Relaxed crystal structures

BaMoO3(SeO3) (P21/c), relaxed in r2SCAN+rVV10:
{"group": "P2_1/c", "cell": {"a": 6.219, "b": 10.177, "c": 8.312, "beta": 95.25}, "sites": [["Ba", "4e", 0.2315, 0.1912, 0.0128], ["Mo", "4e", 0.2753, 0.5789, 0.2339], ["Se", "4e", 0.2112, 0.6015, 0.8232], ["O", "4e", 0.0598, 0.0171, 0.222], ["O", "4e", 0.0856, 0.7391, 0.7407], ["O", "4e", 0.1068, 0.6119, 0.0047], ["O", "4e", 0.3128, 0.0895, 0.702], ["O", "4e", 0.3197, 0.5918, 0.4454], ["O", "4e", 0.4874, 0.1505, 0.3263]]}

BaMoO4 (I41/a), relaxed in r2SCAN+rVV10:
{"group": "I4_1/a", "origin": 2, "cell": {"a": 5.586, "c": 12.658}, "sites": [["Ba", "4b", 0, 0.25, 0.625], ["Mo", "4a", 0, 0.25, 0.125], ["O", "16f", 0.2323, 0.1267, 0.0468]]}

Ba2MoO5 (Pnma), relaxed in r2SCAN+rVV10:
{"group": "Pnma", "cell": {"a": 7.352, "b": 5.727, "c": 11.409}, "sites": [["Ba", "4c", 0.0232, 0.75, 0.2111], ["Ba", "4c", 0.3174, 0.75, 0.9161], ["Mo", "4c", 0.1827, 0.25, 0.068], ["O", "4a", 0, 0, 0], ["O", "8d", 0.3257, 0.0093, 0.1169], ["O", "4c", 0.0263, 0.25, 0.1951], ["O", "4c", 0.2783, 0.25, 0.9105]]}

BaMo2O7 (I4/mmm), relaxed in r2SCAN+rVV10:
{"group": "I4/mmm", "cell": {"a": 3.857, "c": 17.112}, "sites": [["Ba", "2b", 0, 0, 0.5], ["Mo", "4e", 0, 0, 0.135], ["O", "2a", 0, 0, 0], ["O", "8g", 0, 0.5, 0.1189], ["O", "4e", 0, 0, 0.2327]]}

Ba4Mo9S22 (P-1), relaxed in r2SCAN+rVV10:
{"group": "P-1", "cell": {"a": 9.445, "b": 9.572, "c": 18.999, "alpha": 88.92, "beta": 92.5, "gamma": 119.56}, "sites": [["Ba", "2i", 0.1966, 0.1263, 0.0784], ["Ba", "2i", 0.6945, 0.1266, 0.0858], ["Ba", "2i", 0.4423, 0.6231, 0.0853], ["Ba", "2i", 0.9473, 0.6261, 0.0861], ["S", "2i", 0.8197, 0.8766, 0.0832], ["S", "2i", 0.321, 0.8764, 0.0783], ["S", "2i", 0.0675, 0.3736, 0.0769], ["S", "2i", 0.5709, 0.3761, 0.0775], ["Mo", "2i", 0.0961, 0.2218, 0.336], ["Mo", "2i", 0.4302, 0.2218, 0.336], ["Mo", "2i", 0.7622, 0.22, 0.3359], ["Mo", "2i", 0.0965, 0.554, 0.3365], ["Mo", "2i", 0.4294, 0.5541, 0.3372], ["Mo", "2i", 0.7621, 0.554, 0.3366], ["Mo", "2i", 0.0951, 0.8859, 0.3364], ["Mo", "2i", 0.4284, 0.8875, 0.3357], ["Mo", "2i", 0.7636, 0.8874, 0.3357], ["S", "2i", 0.1991, 0.1082, 0.2547], ["S", "2i", 0.5319, 0.1084, 0.2536], ["S", "2i", 0.8665, 0.1083, 0.2536], ["S", "2i", 0.2006, 0.443, 0.2544], ["S", "2i", 0.5325, 0.4429, 0.2544], ["S", "2i", 0.8659, 0.4417, 0.2541], ["S", "2i", 0.1982, 0.774, 0.254], ["S", "2i", 0.5329, 0.7755, 0.2542], ["S", "2i", 0.8658, 0.7738, 0.2541], ["S", "2i", 0.2142, 0.1097, 0.4177], ["S", "2i", 0.5473, 0.1094, 0.4177], ["S", "2i", 0.8809, 0.1094, 0.4177], ["S", "2i", 0.214, 0.4426, 0.4187], ["S", "2i", 0.5476, 0.4426, 0.4187], ["S", "2i", 0.8805, 0.442, 0.418], ["S", "2i", 0.2144, 0.7762, 0.4183], ["S", "2i", 0.5483, 0.7778, 0.4179], ["S", "2i", 0.8807, 0.7761, 0.4184]]}

Ba4Mo9S22 (P-1), relaxed in r2SCAN:
{"group": "P-1", "cell": {"a": 9.474, "b": 9.61, "c": 19.598, "alpha": 88.98, "beta": 92.4, "gamma": 119.54}, "sites": [["Ba", "2i", 0.1957, 0.126, 0.0778], ["Ba", "2i", 0.6943, 0.1262, 0.0828], ["Ba", "2i", 0.4433, 0.6245, 0.0823], ["Ba", "2i", 0.9461, 0.6257, 0.0828], ["S", "2i", 0.8195, 0.8762, 0.0798], ["S", "2i", 0.3201, 0.8761, 0.0763], ["S", "2i", 0.0681, 0.3744, 0.0756], ["S", "2i", 0.5701, 0.3758, 0.076], ["Mo", "2i", 0.0959, 0.2213, 0.334], ["Mo", "2i", 0.43, 0.2213, 0.334], ["Mo", "2i", 0.7623, 0.2201, 0.334], ["Mo", "2i", 0.0964, 0.5538, 0.3346], ["Mo", "2i", 0.4292, 0.5536, 0.3351], ["Mo", "2i", 0.7622, 0.5539, 0.3346], ["Mo", "2i", 0.0953, 0.886, 0.3344], ["Mo", "2i", 0.4286, 0.8872, 0.3338], ["Mo", "2i", 0.7632, 0.8871, 0.3338], ["S", "2i", 0.1995, 0.108, 0.2552], ["S", "2i", 0.5326, 0.1082, 0.2545], ["S", "2i", 0.8664, 0.1082, 0.2545], ["S", "2i", 0.2005, 0.4425, 0.2552], ["S", "2i", 0.5329, 0.4425, 0.2552], ["S", "2i", 0.8664, 0.4419, 0.2549], ["S", "2i", 0.1986, 0.7739, 0.2548], ["S", "2i", 0.5328, 0.7746, 0.2548], ["S", "2i", 0.8661, 0.7738, 0.2549], ["S", "2i", 0.2139, 0.1095, 0.4131], ["S", "2i", 0.547, 0.1092, 0.4131], ["S", "2i", 0.8805, 0.1092, 0.4131], ["S", "2i", 0.2135, 0.4423, 0.414], ["S", "2i", 0.5472, 0.4423, 0.414], ["S", "2i", 0.8802, 0.4421, 0.4135], ["S", "2i", 0.2141, 0.7761, 0.4136], ["S", "2i", 0.5478, 0.7772, 0.4133], ["S", "2i", 0.8804, 0.7761, 0.4137]]}

Ba4Mo9S22 (P1), relaxed in r2SCAN+rVV10:
{"group": "P1", "cell": {"a": 9.447, "b": 9.575, "c": 18.971, "alpha": 89.28, "beta": 92.35, "gamma": 119.56}, "sites": [["Ba", "1a", 0.1966, 0.1263, 0.0784], ["Ba", "1a", 0.6956, 0.1266, 0.0859], ["Ba", "1a", 0.4427, 0.6234, 0.0863], ["Ba", "1a", 0.9486, 0.6264, 0.0866], ["Ba", "1a", 0.8037, 0.8709, 0.9214], ["Ba", "1a", 0.306, 0.8715, 0.9146], ["Ba", "1a", 0.5585, 0.3748, 0.9166], ["Ba", "1a", 0.0534, 0.3723, 0.9128], ["S", "1a", 0.8203, 0.8766, 0.0833], ["S", "1a", 0.3218, 0.8768, 0.0787], ["S", "1a", 0.0681, 0.3735, 0.0768], ["S", "1a", 0.5716, 0.3759, 0.0793], ["S", "1a", 0.1809, 0.1218, 0.9166], ["S", "1a", 0.6798, 0.1216, 0.9217], ["S", "1a", 0.9332, 0.6243, 0.9238], ["S", "1a", 0.4296, 0.6219, 0.9235], ["Mo", "1a", 0.0976, 0.2325, 0.3366], ["Mo", "1a", 0.4317, 0.2324, 0.3366], ["Mo", "1a", 0.7637, 0.2306, 0.3365], ["Mo", "1a", 0.098, 0.5647, 0.3372], ["Mo", "1a", 0.4309, 0.5648, 0.3379], ["Mo", "1a", 0.7637, 0.5647, 0.3372], ["Mo", "1a", 0.0967, 0.8966, 0.3371], ["Mo", "1a", 0.43, 0.8982, 0.3364], ["Mo", "1a", 0.7651, 0.898, 0.3364], ["Mo", "1a", 0.0193, 0.0197, 0.6643], ["Mo", "1a", 0.3508, 0.0174, 0.6642], ["Mo", "1a", 0.6849, 0.0198, 0.6642], ["Mo", "1a", 0.0181, 0.3521, 0.663], ["Mo", "1a", 0.3512, 0.3524, 0.6634], ["Mo", "1a", 0.6853, 0.3524, 0.6634], ["Mo", "1a", 0.0172, 0.6851, 0.6641], ["Mo", "1a", 0.3522, 0.685, 0.664], ["Mo", "1a", 0.6842, 0.6844, 0.6631], ["S", "1a", 0.2006, 0.1178, 0.2552], ["S", "1a", 0.5333, 0.1179, 0.2541], ["S", "1a", 0.868, 0.1178, 0.2542], ["S", "1a", 0.2021, 0.4527, 0.255], ["S", "1a", 0.534, 0.4527, 0.255], ["S", "1a", 0.8673, 0.4513, 0.2547], ["S", "1a", 0.1996, 0.7837, 0.2546], ["S", "1a", 0.5343, 0.7851, 0.2547], ["S", "1a", 0.8673, 0.7834, 0.2547], ["S", "1a", 0.216, 0.1216, 0.4184], ["S", "1a", 0.549, 0.1212, 0.4184], ["S", "1a", 0.8826, 0.1212, 0.4184], ["S", "1a", 0.2156, 0.4543, 0.4194], ["S", "1a", 0.5492, 0.4543, 0.4194], ["S", "1a", 0.8821, 0.4536, 0.4187], ["S", "1a", 0.2161, 0.788, 0.4191], ["S", "1a", 0.55, 0.7895, 0.4186], ["S", "1a", 0.8823, 0.7879, 0.4192], ["S", "1a", 0.8032, 0.9088, 0.7455], ["S", "1a", 0.4702, 0.9079, 0.7465], ["S", "1a", 0.1356, 0.9078, 0.7466], ["S", "1a", 0.8019, 0.5747, 0.7458], ["S", "1a", 0.4704, 0.5747, 0.7457], ["S", "1a", 0.1367, 0.5755, 0.7463], ["S", "1a", 0.8041, 0.2433, 0.7459], ["S", "1a", 0.4696, 0.2417, 0.7456], ["S", "1a", 0.1369, 0.2433, 0.7459], ["S", "1a", 0.7887, 0.9065, 0.5823], ["S", "1a", 0.4548, 0.9053, 0.5822], ["S", "1a", 0.1212, 0.9052, 0.5822], ["S", "1a", 0.7882, 0.572, 0.5814], ["S", "1a", 0.4544, 0.5719, 0.5813], ["S", "1a", 0.1218, 0.573, 0.582], ["S", "1a", 0.7877, 0.2384, 0.5815], ["S", "1a", 0.4541, 0.2375, 0.582], ["S", "1a", 0.1213, 0.2383, 0.5815]]}

Ba4Mo9S22 (Cm), relaxed in r2SCAN+rVV10:
{"group": "Cm", "cell": {"a": 16.63, "b": 9.394, "c": 9.821, "beta": 103.88}, "sites": [["Ba", "2a", 0.01, 0, 0.988], ["Ba", "2a", 0.2613, 0, -0.0073], ["Ba", "2a", 0.5155, 0, 0.0249], ["Ba", "2a", 0.7681, 0, 0.0368], ["S", "4b", 0.1386, 0.25, 0.0096], ["S", "4b", 0.3889, 0.2496, 0.0115], ["Mo", "2a", 0.1696, 0, 0.5115], ["Mo", "2a", 0.5023, 0, 0.5065], ["Mo", "2a", 0.8363, 0, 0.5132], ["Mo", "4b", 0.1686, 0.3321, 0.511], ["Mo", "4b", 0.5017, 0.3321, 0.5077], ["Mo", "4b", 0.8353, 0.3326, 0.5127], ["S", "2a", 0.0351, 0, 0.3452], ["S", "2a", 0.367, 0, 0.347], ["S", "2a", 0.7017, 0, 0.3478], ["S", "4b", 0.0355, 0.3327, 0.3437], ["S", "4b", 0.3674, 0.3333, 0.3475], ["S", "4b", 0.7022, 0.3338, 0.3482], ["S", "2a", 0.0803, 0, 0.6728], ["S", "2a", 0.4154, 0, 0.6744], ["S", "2a", 0.7475, 0, 0.6755], ["S", "4b", 0.0803, 0.334, 0.6717], ["S", "4b", 0.416, 0.3328, 0.675], ["S", "4b", 0.748, 0.333, 0.6764]]}
